Relaxed surfaces of MoCr2O6 (P42/mnm)

Miller indices refer to the conventional cell with roughly a = 4.6 Å, c = 8.8 Å. A slab's termination, or an adsorbate's site, needn't be the most stable one. Unless it was free, the lattice is the bulk crystal's, which may come from another functional.

A (001) slab (8 Cr, 4 Mo and 24 O atoms), relaxed in r2SCAN:
36
Lattice="4.581 0 0 0 4.581 0 0 0 30.6713" pbc="T T F"
O 1.333 1.333 7.363
O 3.248 3.248 7.363
Cr 0 0 7.487
Mo 2.29 2.29 8.614
O 3.67 0.911 8.761
O 0.911 3.67 8.761
O 1.407 1.407 10.137
O 3.174 3.174 10.137
Cr 0 0 10.242
O 3.681 0.9 11.727
Cr 2.29 2.29 11.651
O 0.9 3.681 11.727
O 1.377 1.377 13.132
O 3.204 3.204 13.132
Mo 0 0 13.155
O 3.676 0.905 14.554
Cr 2.29 2.29 14.576
O 0.905 3.676 14.554
Cr 0 0 16.095
O 1.386 1.386 16.118
O 3.195 3.195 16.118
O 3.667 0.914 17.539
Mo 2.29 2.29 17.516
O 0.914 3.667 17.539
O 1.391 1.391 18.944
O 3.19 3.19 18.944
Cr 0 0 19.02
Cr 2.29 2.29 20.43
O 3.698 0.883 20.534
O 0.883 3.698 20.534
O 1.379 1.379 21.91
O 3.202 3.202 21.91
Mo 0 0 22.058
Cr 2.29 2.29 23.185
O 3.623 0.958 23.309
O 0.958 3.623 23.309

A (110) slab (16 Cr, 8 Mo and 48 O atoms), relaxed in r2SCAN:
72
Lattice="6.4785 0 0 0 8.7931 0 0 0 26.8768" pbc="T T F"
O 0 2.95 7.228
O 0 5.835 7.292
O 0 8.691 7.327
Mo 0 4.362 8.296
O 1.992 1.394 8.43
O 4.487 1.394 8.43
O 1.998 4.382 8.434
O 4.48 4.382 8.434
Cr 0 1.421 8.485
Cr 0 7.388 8.47
O 2.006 7.366 8.495
O 4.472 7.366 8.495
Cr 3.239 2.924 8.701
Cr 3.239 5.825 8.716
Mo 3.239 0.003 8.838
O 0 0.007 9.841
O 0 3.007 9.761
O 0 5.858 9.77
O 3.239 0.012 10.619
O 3.239 2.962 10.562
O 3.239 5.842 10.58
Cr 0 2.964 11.679
Cr 0 5.851 11.66
Mo 0 0.01 11.755
O 1.281 1.43 11.797
O 5.197 1.43 11.797
O 1.306 4.407 11.767
O 5.173 4.407 11.767
O 1.28 7.387 11.806
O 5.199 7.387 11.806
Cr 3.239 1.506 11.92
Mo 3.239 4.402 11.903
Cr 3.239 7.315 11.927
O 3.239 0.016 13.151
O 3.239 2.996 13.166
O 3.239 5.814 13.152
O 0 0.016 13.726
O 0 2.996 13.711
O 0 5.814 13.724
Cr 0 1.506 14.957
Mo 0 4.402 14.973
Cr 0 7.315 14.95
Mo 3.239 0.01 15.121
O 1.958 1.43 15.079
O 4.52 1.43 15.079
O 1.934 4.407 15.11
O 4.545 4.407 15.11
O 1.96 7.387 15.071
O 4.519 7.387 15.071
Cr 3.239 2.964 15.198
Cr 3.239 5.851 15.217
O 0 0.012 16.258
O 0 2.962 16.315
O 0 5.842 16.297
O 3.239 0.007 17.036
O 3.239 3.007 17.116
O 3.239 5.858 17.107
Mo 0 0.003 18.038
Cr 0 2.924 18.176
Cr 0 5.825 18.161
O 1.248 1.394 18.447
Cr 3.239 1.421 18.392
O 5.231 1.394 18.447
O 1.241 4.382 18.443
O 5.238 4.382 18.443
O 1.233 7.366 18.382
Cr 3.239 7.388 18.407
O 5.246 7.366 18.382
Mo 3.239 4.362 18.581
O 3.239 8.691 19.55
O 3.239 2.95 19.649
O 3.239 5.835 19.584

A (100) slab (12 Cr, 6 Mo and 36 O atoms), relaxed in r2SCAN:
54
Lattice="4.581 0 0 0 8.7931 0 0 0 27.8561" pbc="T T F"
O 0.662 1.399 7.211
O 0.599 4.397 7.243
O 0.663 7.397 7.211
Mo 0.222 0.001 8.223
Cr 0.049 2.992 8.26
Cr 0.049 5.804 8.259
O 3.6 1.392 9.001
O 3.6 7.403 9
O 3.621 4.398 9.106
O 1.42 0.001 9.579
O 1.368 2.978 9.594
O 1.369 5.816 9.593
Cr 2.372 1.472 10.468
Mo 2.303 4.397 10.523
Cr 2.372 7.322 10.468
O 3.274 0.001 11.359
O 3.238 2.974 11.377
O 3.238 5.82 11.378
O 0.96 1.416 11.889
O 0.948 4.397 11.896
O 0.96 7.377 11.889
Mo 0.057 0 12.758
Cr 0.034 2.94 12.799
Cr 0.033 5.854 12.799
O 3.703 1.405 13.668
O 3.694 4.397 13.69
O 3.702 7.389 13.668
O 1.404 0 14.166
O 1.412 2.992 14.188
O 1.412 5.801 14.188
Cr 2.324 1.457 15.057
Mo 2.347 4.397 15.098
Cr 2.324 7.336 15.057
O 3.238 -0.001 15.96
O 3.251 2.98 15.967
O 3.25 5.813 15.967
O 0.948 1.423 16.479
O 0.983 4.396 16.498
O 0.947 7.369 16.478
Mo 0.012 -0.001 17.333
Cr 0.081 2.924 17.388
Cr 0.081 5.868 17.388
O 3.659 1.418 18.263
O 3.71 4.395 18.278
O 3.659 7.374 18.263
O 1.331 8.792 18.75
O 1.309 3.004 18.855
O 1.31 5.787 18.856
Cr 2.339 1.405 19.597
Mo 2.512 4.395 19.633
Cr 2.34 7.386 19.597
O 2.89 0 20.613
O 2.953 2.998 20.645
O 2.954 5.793 20.645

A (110) slab (16 Cr, 8 Mo and 48 O atoms), relaxed in r2SCAN:
72
Lattice="6.4785 0 0 0 8.7931 0 0 0 28.1972" pbc="T T F"
O 0 0.002 7.213
O 3.239 2.929 7.988
O 3.239 5.864 7.988
Mo 0 0 8.899
Mo 3.239 4.396 8.977
O 1.252 4.396 9.093
O 5.226 4.396 9.093
O 1.294 1.435 9.156
O 5.185 1.435 9.156
O 1.293 7.359 9.155
O 5.185 7.359 9.155
Cr 3.239 1.567 9.41
Cr 0 2.934 9.372
Cr 0 5.859 9.372
Cr 3.239 7.226 9.409
O 3.239 0 10.483
O 3.239 3.039 10.52
O 3.239 5.755 10.52
O 0 0 11.157
O 0 2.996 11.208
O 0 5.797 11.208
Cr 0 1.411 12.391
O 1.97 1.41 12.449
O 4.509 1.41 12.449
Cr 3.239 2.952 12.436
Cr 3.239 5.842 12.436
Cr 0 7.382 12.391
O 1.969 7.383 12.449
O 4.509 7.383 12.449
Mo 3.239 0 12.532
O 1.944 4.397 12.521
O 4.534 4.397 12.521
Mo 0 4.397 12.609
O 0 2.95 13.748
O 0 5.844 13.748
O 0 0 13.755
O 3.239 0 14.442
O 3.239 2.95 14.449
O 3.239 5.844 14.449
Mo 3.239 4.397 15.589
Mo 0 0 15.665
O 1.27 1.41 15.749
O 5.209 1.41 15.749
O 1.295 4.397 15.676
O 5.184 4.397 15.676
O 1.27 7.383 15.749
O 5.209 7.383 15.749
Cr 3.239 1.411 15.806
Cr 0 2.952 15.761
Cr 0 5.842 15.761
Cr 3.239 7.382 15.806
O 3.239 0 17.04
O 3.239 2.996 16.989
O 3.239 5.797 16.989
O 0 0 17.714
O 0 3.039 17.677
O 0 5.755 17.678
Cr 0 1.567 18.788
Cr 3.239 2.934 18.825
Cr 3.239 5.859 18.825
Cr 0 7.226 18.788
O 1.946 1.435 19.041
O 4.533 1.435 19.041
O 1.946 7.359 19.042
O 4.533 7.359 19.042
O 1.987 4.396 19.104
O 4.492 4.396 19.104
Mo 0 4.396 19.22
Mo 3.239 0 19.298
O 0 2.929 20.209
O 0 5.864 20.209
O 3.239 0.002 20.985

A (102) slab (16 Cr, 8 Mo and 48 O atoms), relaxed in r2SCAN:
72
Lattice="4.581 0 0 0 12.6988 0 0 0 27.5914" pbc="T T F"
O 3.524 10.378 7.282
O 3.683 7.752 7.875
Cr 2.424 11.777 8.024
O 1.599 0.802 8.13
O 3.175 5.108 8.365
Mo 4.378 9.257 8.469
O 1.019 10.891 8.728
O 3.571 2.515 8.825
Cr 2.357 6.601 8.898
O 1.374 8.363 9.109
Cr 4.378 4.139 9.287
O 3.349 12.457 9.421
Mo 2.28 1.534 9.639
O 0.866 5.743 9.739
O 3.635 9.722 10.027
O 1.319 3.048 10.136
Cr 0.075 11.48 10.415
O 3.151 7.073 10.504
O 0.948 0.418 10.756
Cr 2.209 8.721 10.943
O 3.655 4.443 10.986
O 3.189 1.724 11.391
O 1.387 10.435 11.414
Mo 0.01 6.065 11.487
O 0.844 7.751 11.826
Cr 2.287 3.387 11.904
O 3.664 11.785 12.061
O 1.37 5.082 12.34
Cr 4.559 0.765 12.388
O 3.133 9.147 12.627
O 0.9 2.463 12.902
O 3.656 6.415 13.1
Mo 2.273 10.838 13.053
O 1.365 12.428 13.405
Cr 4.551 8.155 13.541
O 3.178 3.752 13.587
O 0.887 9.817 14.004
Cr 2.26 5.414 14.05
O 3.656 1.141 14.186
Mo 4.564 2.731 14.538
O 1.366 7.154 14.491
O 3.19 11.106 14.69
O 0.842 4.422 14.964
Cr 2.268 0.105 15.203
O 3.66 8.487 15.251
O 1.373 1.784 15.53
Cr 4.578 10.182 15.687
O 3.135 5.818 15.765
Mo 2.301 7.504 16.104
O 3.677 3.134 16.177
O 0.898 11.845 16.2
Cr 4.5 4.848 16.648
O 1.364 9.126 16.606
O 3.238 0.452 16.835
O 0.86 6.496 17.088
Cr 2.365 2.089 17.176
O 3.609 10.521 17.455
O 1.344 3.847 17.565
O 3.157 7.827 17.852
Mo 4.57 12.035 17.953
O 1.059 1.112 18.17
Cr 2.087 9.431 18.304
O 3.664 5.206 18.482
Cr 0.067 6.968 18.693
O 1.28 11.054 18.766
O 3.309 2.678 18.864
Mo 2.087 4.312 19.123
O 0.885 8.461 19.227
O 3.89 0.068 19.462
Cr 0.134 1.792 19.568
O 1.393 5.817 19.716
O 1.233 3.191 20.309

A (103) slab (20 Cr, 10 Mo and 60 O atoms), relaxed in r2SCAN:
90
Lattice="4.581 0 0 0 16.3153 0 0 0 26.0418" pbc="T T F"
O 3.225 0.449 7.401
O 3.758 3.213 7.385
O 3.354 5.858 7.376
O 3.647 8.606 7.401
O 3.114 11.37 7.384
O 3.519 14.016 7.376
Cr 2.489 7.409 8.112
Cr 4.383 15.566 8.112
Cr 2.395 1.849 8.162
Mo 4.409 4.635 8.223
Cr 4.477 10.006 8.162
Mo 2.463 12.792 8.223
O 1.405 3.533 8.736
O 1.002 6.184 8.714
O 0.886 11.69 8.736
O 1.289 14.342 8.715
O 0.894 0.793 8.821
O 1.397 8.95 8.82
O 3.172 2.013 9.832
O 3.218 7.476 9.822
O 3.7 10.171 9.832
O 3.653 15.633 9.823
O 3.667 4.712 9.858
O 3.204 12.869 9.858
Cr 2.221 3.56 10.541
Cr 0.051 6.337 10.536
Cr 0.07 11.717 10.541
Cr 2.239 14.494 10.537
Mo 0.025 0.857 10.582
Mo 2.266 9.014 10.582
O 0.866 2.436 11.257
O 1.391 5.174 11.337
O 0.913 7.877 11.283
O 1.425 10.594 11.258
O 0.899 13.332 11.337
O 1.378 16.034 11.283
O 3.673 0.872 12.261
O 3.152 3.639 12.318
O 3.69 6.325 12.259
O 3.199 9.03 12.261
O 3.72 11.796 12.318
O 3.182 14.482 12.259
Cr 4.578 2.467 13.022
Mo 2.291 5.179 13.021
Cr 0.003 7.891 13.02
Cr 2.293 10.625 13.022
Mo 0 13.337 13.021
Cr 2.288 16.049 13.02
O 1.429 6.72 13.723
O 0.862 14.877 13.724
O 1.383 1.329 13.781
O 0.891 4.034 13.783
O 0.908 9.486 13.781
O 1.399 12.191 13.783
O 3.19 5.184 14.705
O 3.682 13.342 14.705
O 3.668 2.482 14.758
O 3.715 7.922 14.784
O 3.204 10.639 14.759
O 3.157 16.08 14.784
Mo 2.315 1.344 15.46
Cr 4.53 4.022 15.505
Cr 2.36 6.799 15.501
Mo 4.556 9.502 15.46
Cr 2.342 12.179 15.505
Cr 4.511 14.956 15.501
O 0.882 0.188 16.21
O 1.363 2.883 16.219
O 0.914 5.647 16.184
O 1.409 8.345 16.21
O 0.928 11.04 16.219
O 1.377 13.804 16.184
O 3.185 1.408 17.221
O 3.687 9.566 17.221
O 3.58 4.174 17.327
O 3.176 6.826 17.305
O 3.292 12.332 17.327
O 3.695 14.983 17.305
Mo 0.172 5.724 17.819
Mo 2.119 13.881 17.819
Cr 0.104 0.352 17.88
Cr 2.093 2.95 17.929
Cr 2.186 8.51 17.88
Cr 0.198 11.107 17.93
O 0.934 1.752 18.641
O 1.357 9.91 18.641
O 1.228 4.5 18.666
O 0.823 7.146 18.657
O 1.063 12.658 18.666
O 1.467 15.303 18.657

A (201) slab (20 Cr, 10 Mo and 60 O atoms), relaxed in r2SCAN:
90
Lattice="4.581 0 0 0 18.1731 0 0 0 27.0125" pbc="T T F"
O 0.511 6.337 7.251
O 0.742 9.016 7.952
Cr 4.443 4.679 8.067
O 3.507 3.126 8.159
O 1.573 1.289 8.368
Mo 0.208 7.475 8.624
O 0.641 11.819 8.707
O 3.483 5.907 8.993
O 1.301 4.217 9.127
Cr 2.393 17.876 9.177
O 3.379 16.351 9.251
Mo 2.249 2.554 9.437
Cr 0.067 10.255 9.397
O 0.869 14.623 9.454
O 3.563 8.526 9.655
O 1.359 7.03 9.926
O 3.34 0.994 10.057
Cr 0.086 12.885 10.064
O 0.977 17.469 10.226
Cr 2.328 5.35 10.453
O 3.614 11.365 10.539
Mo 0.022 15.751 10.526
O 1.359 9.876 10.695
O 3.252 3.691 10.783
O 0.977 2.206 10.885
Cr 2.335 8.198 11.174
O 3.619 14.26 11.157
Cr 0.033 0.541 11.442
O 1.361 12.583 11.371
O 3.259 6.559 11.63
O 0.953 5.06 11.773
O 3.688 17.035 11.854
Mo 2.322 11 11.976
O 1.37 15.512 11.997
Cr 0.021 3.356 12.15
O 3.243 9.415 12.397
O 0.962 7.781 12.51
Cr 2.293 13.908 12.516
O 3.683 1.727 12.663
O 1.406 0.245 12.793
Mo 0.034 6.189 13.024
O 3.219 12.196 13.085
Cr 2.348 16.714 13.183
O 0.958 10.661 13.285
O 1.408 2.966 13.549
O 3.698 4.601 13.464
O 3.249 15.079 13.728
Cr 0.057 9.027 13.83
O 0.928 13.545 13.927
Mo 2.325 1.378 13.989
O 3.697 7.322 14.219
O 1.393 5.841 14.349
Cr 0.003 11.832 14.497
O 3.252 17.959 14.502
O 0.953 16.326 14.615
Cr 2.312 4.211 14.862
O 3.661 10.228 15.015
Mo 0.032 14.741 15.037
O 3.244 2.507 15.239
O 1.397 8.706 15.159
O 0.969 1.008 15.383
Cr 2.323 7.027 15.571
O 3.652 13.158 15.641
Cr 0.045 17.542 15.838
O 1.328 11.48 15.855
O 3.268 5.361 16.128
O 0.961 3.876 16.23
O 3.649 15.864 16.318
Mo 2.312 9.99 16.486
O 1.323 14.376 16.474
Cr 0.038 2.217 16.56
O 3.268 8.272 16.786
Cr 2.377 12.855 16.949
O 1.05 6.573 16.955
O 3.65 0.538 17.086
O 1.273 17.214 17.358
Mo 4.539 5.013 17.576
O 3.159 11.117 17.558
Cr 2.358 15.486 17.616
Cr 0.103 7.864 17.835
O 1.088 9.389 17.762
O 3.591 3.351 17.886
O 1.193 1.66 18.02
O 2.932 13.921 18.306
Mo 2.498 0.093 18.388
O 3.864 6.279 18.644
Cr 2.152 2.889 18.945
O 1.216 4.442 18.854
O 3.032 16.724 19.061
O 2.801 1.23 19.762

A (101) slab (12 Cr, 6 Mo and 36 O atoms), relaxed in r2SCAN:
54
Lattice="4.581 0 0 0 9.9148 0 0 0 25.6107" pbc="T T F"
O 1.543 1.899 7.292
O 0.747 6.857 7.292
O 3.467 3.69 7.419
O 3.405 8.648 7.419
Cr 2.407 0.219 7.684
Cr 4.464 5.176 7.684
Mo 2.254 2.896 8.625
Mo 0.036 7.853 8.625
O 1.27 4.535 8.674
O 1.02 9.493 8.674
O 3.346 1.238 8.861
O 3.525 6.196 8.861
O 0.962 2.202 9.952
O 1.329 7.16 9.952
Cr 0.024 0.507 10.14
O 3.229 3.693 10.133
Cr 2.267 5.465 10.14
O 3.643 8.65 10.133
Cr 4.574 3.073 11.414
O 0.916 4.833 11.375
Cr 2.297 8.03 11.414
O 1.374 9.79 11.375
O 3.654 1.371 11.564
O 3.218 6.328 11.564
O 1.372 2.383 12.675
O 0.918 7.34 12.675
Mo 2.29 0.724 12.805
Mo 0 5.682 12.805
O 3.663 4.023 12.936
O 3.209 8.981 12.936
O 0.927 0.078 14.047
O 1.363 5.035 14.047
O 3.207 1.573 14.235
Cr 2.284 3.333 14.197
O 3.665 6.53 14.235
Cr 0.007 8.291 14.197
Cr 4.557 0.941 15.471
O 0.938 2.713 15.478
Cr 2.314 5.899 15.471
O 1.352 7.671 15.478
O 3.252 4.204 15.659
O 3.619 9.161 15.659
O 1.235 0.21 16.749
O 1.056 5.168 16.749
O 3.561 1.871 16.936
O 3.31 6.828 16.937
Mo 4.545 3.51 16.986
Mo 2.326 8.467 16.986
Cr 2.174 1.23 17.927
Cr 0.116 6.187 17.927
O 1.176 2.716 18.192
O 1.114 7.673 18.192
O 3.834 4.507 18.319
O 3.038 9.464 18.319
